Relaxed surfaces of Si3MoRe (I4mm)

Miller indices refer to the conventional cell with roughly a = 3.1 Å, c = 13.4 Å. A slab's termination, or an adsorbate's site, needn't be the most stable one. Unless it was free, the lattice is the bulk crystal's, which may come from another functional.

A (001) slab (4 Mo, 4 Re and 12 Si atoms), relaxed in r2SCAN with the first 6 atoms held:
20
Lattice="4.3976 0 0 0 4.3976 0 0 0 28.268" pbc="T T F"
Mo 0 0 12.648
Mo 2.199 2.199 12.648
Si 2.199 0 14.134
Si 0 2.199 14.134
Re 0 0 15.619
Re 2.199 2.199 15.619
Si 0 0 7.619
Re 2.199 0 8.831
Re 0 2.199 8.831
Si 2.199 2.199 9.914
Si 0 0 10.071
Si 2.199 0 11.353
Si 0 2.199 11.353
Si 2.199 0 16.871
Si 0 2.199 16.871
Si 2.199 2.199 18.179
Si 0 0 18.283
Mo 2.199 0 19.452
Mo 0 2.199 19.452
Si 2.199 2.199 20.669

A (001) slab (2 Mo, 2 Re and 6 Si atoms), relaxed in r2SCAN with the first 4 atoms held:
10
Lattice="3.1096 0 0 0 3.1096 0 0 0 26.8963" pbc="T T F"
Re 1.555 1.555 11.521
Si 0 0 12.762
Si 1.555 1.555 14.134
Mo 0 0 15.394
Si 0 0 7.486
Mo 1.555 1.555 8.558
Si 0 0 10.062
Si 1.555 1.555 16.857
Re 0 0 18.339
Si 1.555 1.555 19.479

A (110) slab (6 Mo, 6 Re and 18 Si atoms), relaxed in r2SCAN:
30
Lattice="4.3976 0 0 -2.1988 6.844 0 0 0 25.5741" pbc="T T F"
Si 2.199 3.986 7.178
Si 0 0.034 7.265
Si 0 2.604 7.266
Mo 0 5.337 7.314
Re 2.199 1.296 7.494
Mo 2.199 5.315 9.409
Re 0 1.5 9.549
Si 2.199 2.719 9.479
Si 0 4.087 9.453
Si 0 6.841 9.579
Si 0 0.021 11.683
Re 2.199 1.516 11.7
Si 0 2.768 11.691
Si 2.199 4.13 11.663
Mo 0 5.383 11.674
Si 2.199 0.021 13.891
Re 0 1.516 13.874
Si 2.199 2.768 13.883
Si 0 4.13 13.911
Mo 2.199 5.383 13.9
Re 2.199 1.5 16.025
Si 2.199 6.841 15.995
Si 0 2.719 16.095
Si 2.199 4.087 16.121
Mo 0 5.315 16.165
Re 0 1.296 18.08
Si 2.199 0.034 18.309
Si 2.199 2.604 18.308
Mo 2.199 5.337 18.26
Si 0 3.986 18.397

A (103) slab (6 Mo, 6 Re and 18 Si atoms), relaxed in r2SCAN with the first 12 atoms held:
30
Lattice="3.1096 0 0 -1.5548 8.2823 0 0 0 29.4852" pbc="T T F"
Si 1.555 0.742 11.917
Si 1.555 7.016 12.429
Re 0 5.115 13.015
Si 1.555 3.012 13.463
Mo 0 0.908 13.912
Si 0 7.273 14.486
Si 1.555 5.264 14.999
Re 0 3.363 15.585
Si 1.555 1.26 16.033
Mo 1.555 7.439 16.481
Si 0 5.522 17.056
Si 1.555 3.513 17.568
Si 0 2.162 7.277
Re 1.555 0.319 7.98
Si 1.555 6.544 8.382
Mo 0 4.431 8.701
Si 1.555 2.513 9.254
Si 0 0.502 9.865
Re 0 6.851 10.487
Si 1.555 4.794 10.771
Mo 0 2.695 11.31
Re 0 1.613 18.127
Si 0 7.768 18.655
Mo 1.555 5.652 19.04
Si 0 3.733 19.628
Si 1.555 1.744 20.161
Re 1.555 8.141 20.618
Si 0 6.071 21.1
Mo 1.555 3.902 21.574
Si 0 1.919 22.106

A (105) slab (6 Mo, 6 Re and 18 Si atoms), relaxed in r2SCAN with the first 10 atoms held:
30
Lattice="3.1096 0 0 -1.5548 10.3574 0 0 0 25.029" pbc="T T F"
Mo 1.555 9.217 11.4
Si 1.555 1.008 11.487
Si 1.555 5.143 11.479
Si 0 7.217 11.481
Re 0 3.156 11.575
Si 1.555 2.809 13.533
Si 0 4.883 13.536
Mo 1.555 6.883 13.454
Si 0 9.031 13.542
Re 0 0.822 13.629
Si 1.555 1.688 7.251
Si 1.555 5.789 7.333
Si 1.555 9.745 7.325
Mo 0 3.696 7.451
Re 0 7.794 7.57
Mo 0 1.207 9.211
Si 0 9.558 9.399
Si 1.555 3.294 9.491
Si 1.555 7.469 9.451
Re 0 5.457 9.556
Mo 1.555 4.566 15.513
Si 0 6.839 15.478
Si 1.555 0.496 15.628
Si 0 2.538 15.602
Re 1.555 8.892 15.766
Re 1.555 6.326 17.408
Mo 1.555 2.225 17.531
Si 0 0.211 17.68
Si 0 8.339 17.719
Si 0 4.321 17.754
